Relaxed structures: F-43m SiC(110) on Fddd RuAl2(111)

5 cells of SiC(110) on 3 of RuAl2(111), with [1-1-1] along [2-1-1]; the film is strained by +3.4% and −3.2% in the plane and −0.6% along its normal. The learned potential PET-MAD placed the film on the substrate, for up to three pairs of terminations. DFT then relaxed up to 6 Å on each side of the interface, with the rest of the substrate held and the rest of the film rigid, and the same atoms of each slab alone.

The interface (72 Al, 60 C, 36 Ru and 60 Si atoms), relaxed in r2SCAN+rVV10:
228
Lattice="5.8172 4.8304 0 -8.0516 4.8304 0 0 0 53.76" pbc="T T F"
Al -1.94 2.941 7.057
Al 2.683 2.941 7.057
Al -0.745 7.772 7.057
Al -4.057 5.03 7.678
Al 0.566 5.03 7.678
Al 5.189 5.03 7.678
Ru 0.337 2.543 8.107
Ru -3.092 7.374 8.107
Ru 1.531 7.374 8.107
Ru -6.568 4.467 9.077
Ru -1.945 4.467 9.077
Ru 2.678 4.467 9.077
Al -1.963 1.862 9.327
Al -5.391 6.693 9.327
Al -0.768 6.693 9.327
Al -4.292 3.951 10.181
Al 0.331 3.951 10.181
Al -3.098 8.782 10.181
Al 0.369 1.378 10.551
Al -3.06 6.208 10.551
Al 1.563 6.208 10.551
Al -1.951 3.358 11.452
Al 2.672 3.358 11.452
Al -0.757 8.188 11.452
Ru -5.429 5.637 11.789
Ru -0.806 5.637 11.789
Ru 3.817 5.637 11.789
Ru -4.315 2.799 12.682
Ru 0.308 2.799 12.682
Ru -3.12 7.629 12.682
Al 0.254 0.249 12.973
Al -3.175 5.08 12.973
Al 1.448 5.08 12.973
Al -2.058 2.241 13.892
Al 2.565 2.241 13.892
Al -0.863 7.071 13.892
Al -5.455 4.5 14.229
Al -0.832 4.5 14.229
Al 3.791 4.501 14.229
Al 0.285 1.661 15.148
Al -3.143 6.492 15.148
Al 1.48 6.492 15.148
Ru -3.198 3.943 15.438
Ru 1.425 3.943 15.438
Ru -2.003 8.773 15.438
Ru -5.509 5.934 16.357
Ru -0.886 5.934 16.357
Ru 3.737 5.934 16.357
Al -5.563 3.384 16.648
Al -0.941 3.385 16.648
Al 3.682 3.385 16.648
Al 0.177 0.545 17.567
Al -3.252 5.376 17.567
Al 1.371 5.376 17.567
Al -3.22 2.805 17.904
Al 1.403 2.805 17.904
Al -2.026 7.636 17.904
Al -5.532 4.796 18.823
Al -0.909 4.796 18.823
Al 3.714 4.797 18.823
Ru -0.963 2.247 19.113
Ru -4.392 7.078 19.113
Ru 0.231 7.078 19.113
Ru -3.275 4.239 20.032
Ru 1.348 4.239 20.032
Ru -2.08 9.069 20.032
Al 1.294 1.689 20.323
Al -2.135 6.519 20.323
Al 2.488 6.52 20.323
Al -5.641 3.68 21.242
Al -1.018 3.68 21.242
Al 3.605 3.68 21.242
Al -0.986 1.11 21.579
Al -4.414 5.94 21.579
Al 0.209 5.94 21.579
Al -3.297 3.101 22.497
Al 1.326 3.101 22.497
Al -2.103 7.932 22.497
Ru -6.78 5.382 22.788
Ru -2.157 5.382 22.788
Ru 2.465 5.382 22.788
Ru -1.04 2.536 23.681
Ru -4.459 7.367 23.691
Ru 0.153 7.379 23.707
Al -4.52 4.846 24.025
Al 0.089 4.835 23.993
Al 4.735 4.831 24.006
Al 1.238 2.001 24.867
Al -2.207 6.817 24.91
Al 2.44 6.799 24.911
Al 2.444 4.247 25.183
Al -6.798 4.245 25.274
Al -2.163 4.22 25.256
Al -1.027 1.383 26.209
Al 0.18 6.239 26.196
Ru 0.117 3.661 26.319
Al -4.452 6.197 26.3
Ru -4.517 3.716 26.378
Ru -3.321 8.532 26.372
Ru 2.47 5.606 27.316
Al 2.319 3.176 27.597
Ru -2.258 5.596 27.578
Al -1.275 7.918 27.639
Al -2.304 3.036 27.706
Ru -6.905 5.689 27.808
Al -0.027 4.845 28.401
Al 4.467 4.877 28.631
Al -4.839 4.299 28.727
Si 2.088 5.736 29.82
C -0.017 1.471 29.907
Si -2.301 6.638 29.909
C -4.377 2.654 30.027
Si 1.352 2.706 29.986
C -3.64 5.381 29.972
C -2.917 8.374 30.022
Si -2.858 3.718 30.119
C 0.742 4.442 30.097
Si -7.28 4.672 30.103
Si -1.099 1.76 31.447
C 2.564 2.512 31.447
C 3.248 5.445 31.424
C -1.113 6.4 31.435
Si 4.003 3.742 31.479
C -6.157 4.462 31.549
Si -0.35 4.698 31.537
Si -4.726 5.662 31.487
Si 0.369 7.588 31.507
C -1.755 3.479 31.561
C 0.009 1.553 32.991
Si 1.463 2.755 33.002
Si -2.918 3.709 33.042
C 0.734 4.464 33.049
Si -7.307 4.686 33.037
C -3.646 5.422 33.015
Si 2.189 5.653 32.999
Si -2.199 6.627 32.997
C 1.437 7.347 33.048
C -2.958 8.325 33.024
Si -1.078 1.786 34.538
C 2.557 2.519 34.534
Si 4.019 3.716 34.549
C 3.283 5.422 34.537
Si -4.744 5.649 34.545
C -1.111 6.386 34.536
C -1.819 3.49 34.556
C -6.207 4.455 34.551
Si -0.357 4.685 34.556
Si 0.35 7.576 34.557
C 0.009 1.556 36.076
Si 1.472 2.749 36.076
Si -2.912 3.715 36.076
C 0.726 4.455 36.076
Si -7.296 4.681 36.076
C -3.658 5.421 36.076
Si 2.189 5.648 36.076
Si -2.195 6.614 36.076
C 1.443 7.353 36.076
C -2.942 8.319 36.076
Si -1.078 1.783 37.605
C 2.56 2.522 37.605
C -1.824 3.488 37.605
Si 4.023 3.715 37.605
C -6.208 4.455 37.605
Si -0.361 4.681 37.605
C 3.276 5.421 37.605
Si -4.745 5.648 37.605
C -1.108 6.387 37.605
Si 0.355 7.58 37.605
C 0.009 1.556 39.133
Si 1.472 2.749 39.134
Si -2.912 3.715 39.134
C 0.726 4.455 39.133
Si -7.296 4.681 39.134
C -3.658 5.421 39.133
Si 2.189 5.648 39.134
Si -2.195 6.614 39.134
C 1.443 7.353 39.133
C -2.942 8.319 39.133
Si -1.078 1.783 40.663
C 2.56 2.522 40.662
C -1.824 3.488 40.662
Si 4.023 3.715 40.663
C -6.208 4.455 40.662
Si -0.361 4.681 40.663
C 3.276 5.421 40.662
Si -4.745 5.648 40.663
C -1.108 6.387 40.662
Si 0.355 7.58 40.663
C 0.016 1.555 42.186
Si 1.476 2.749 42.19
Si -2.908 3.715 42.19
C 0.732 4.454 42.186
Si -7.292 4.681 42.19
C -3.652 5.42 42.186
Si 2.193 5.647 42.19
Si -2.191 6.613 42.19
C 1.449 7.352 42.186
C -2.935 8.318 42.186
Si -1.078 1.788 43.693
C 2.56 2.528 43.719
C -1.824 3.494 43.719
Si 4.022 3.721 43.693
C -6.208 4.46 43.719
Si -0.361 4.687 43.693
C 3.276 5.426 43.719
Si -4.746 5.653 43.693
C -1.107 6.392 43.719
Si 0.355 7.585 43.693
C 0.042 1.557 45.255
Si 1.478 2.757 45.298
Si -2.906 3.723 45.298
C 0.759 4.456 45.255
Si -7.29 4.689 45.298
C -3.625 5.422 45.255
Si 2.195 5.655 45.298
Si -2.189 6.621 45.298
C 1.475 7.354 45.255
C -2.909 8.32 45.255
Si -1.291 1.838 46.499
Si 3.809 3.77 46.499
Si -0.575 4.736 46.499
Si -4.959 5.702 46.499
Si 0.142 7.634 46.499
C 2.604 2.527 46.744
C -1.78 3.494 46.744
C -6.164 4.46 46.744
C 3.32 5.426 46.744
C -1.064 6.392 46.744

The strained slab of F-43m SiC(110) alone (60 C and 60 Si atoms), relaxed in r2SCAN+rVV10:
120
Lattice="5.8172 4.8304 0 -8.0516 4.8304 0 0 0 30.24" pbc="T T F"
C -0.021 1.379 6.739
C 0.696 4.277 6.739
C -3.688 5.243 6.739
C 1.412 7.176 6.739
C -2.972 8.141 6.739
Si 1.205 2.618 6.969
Si -3.179 3.584 6.969
Si -7.564 4.55 6.969
Si 1.921 5.516 6.968
Si -2.463 6.482 6.969
Si -1.142 1.607 8.184
C 2.522 2.339 8.226
C -1.861 3.305 8.226
Si 3.958 3.539 8.184
C -6.246 4.271 8.226
Si -0.425 4.505 8.184
C 3.239 5.238 8.226
Si -4.809 5.471 8.184
C -1.144 6.204 8.226
Si 0.292 7.403 8.184
C -0.069 1.378 9.769
Si 1.392 2.573 9.784
Si -2.991 3.539 9.784
C 0.648 4.276 9.769
Si -7.375 4.505 9.784
C -3.736 5.243 9.769
Si 2.109 5.471 9.784
Si -2.275 6.438 9.784
C 1.365 7.175 9.769
C -3.02 8.141 9.769
Si -1.144 1.604 11.294
C 2.494 2.343 11.298
C -1.89 3.309 11.298
Si 3.956 3.537 11.294
C -6.274 4.275 11.298
Si -0.428 4.502 11.294
C 3.21 5.241 11.298
Si -4.812 5.469 11.294
C -1.174 6.206 11.298
Si 0.288 7.401 11.294
C -0.06 1.379 12.827
Si 1.403 2.572 12.828
Si -2.981 3.538 12.828
C 0.657 4.277 12.827
Si -7.365 4.504 12.828
C -3.727 5.243 12.827
Si 2.12 5.47 12.828
Si -2.264 6.436 12.828
C 1.373 7.175 12.827
C -3.011 8.141 12.827
Si -1.147 1.606 14.356
C 2.491 2.345 14.356
C -1.893 3.311 14.356
Si 3.954 3.538 14.356
C -6.277 4.277 14.356
Si -0.43 4.504 14.356
C 3.207 5.243 14.356
Si -4.814 5.47 14.356
C -1.177 6.209 14.356
Si 0.286 7.402 14.356
C -0.06 1.379 15.885
Si 1.403 2.572 15.885
Si -2.981 3.538 15.885
C 0.657 4.277 15.885
Si -7.365 4.504 15.885
C -3.727 5.243 15.885
Si 2.12 5.47 15.885
Si -2.264 6.436 15.885
C 1.373 7.175 15.885
C -3.011 8.141 15.885
Si -1.147 1.606 17.414
C 2.491 2.345 17.414
C -1.893 3.311 17.414
Si 3.954 3.538 17.414
C -6.277 4.277 17.414
Si -0.43 4.504 17.414
C 3.207 5.243 17.414
Si -4.814 5.47 17.414
C -1.177 6.209 17.414
Si 0.286 7.402 17.414
C -0.053 1.378 18.938
Si 1.407 2.572 18.942
Si -2.977 3.538 18.942
C 0.663 4.276 18.938
Si -7.361 4.504 18.942
C -3.721 5.242 18.938
Si 2.124 5.47 18.942
Si -2.26 6.436 18.942
C 1.38 7.174 18.938
C -3.004 8.14 18.938
Si -1.147 1.611 20.445
Si 3.953 3.543 20.445
Si -0.43 4.509 20.445
Si -4.815 5.475 20.445
Si 0.286 7.407 20.445
C 2.491 2.35 20.47
C -1.893 3.316 20.47
C -6.277 4.282 20.47
C 3.207 5.248 20.47
C -1.176 6.214 20.47
C -0.027 1.38 22.007
C 0.69 4.278 22.007
C -3.694 5.244 22.007
C 1.406 7.176 22.007
C -2.978 8.143 22.007
Si 1.409 2.579 22.05
Si -2.975 3.545 22.05
Si -7.359 4.511 22.05
Si 2.126 5.478 22.05
Si -2.258 6.444 22.05
Si -1.36 1.66 23.25
Si 3.74 3.592 23.25
Si -0.644 4.558 23.25
Si -5.028 5.524 23.25
Si 0.073 7.457 23.25
C 2.535 2.35 23.496
C -1.849 3.316 23.496
C -6.233 4.282 23.496
C 3.251 5.248 23.496
C -1.133 6.214 23.496
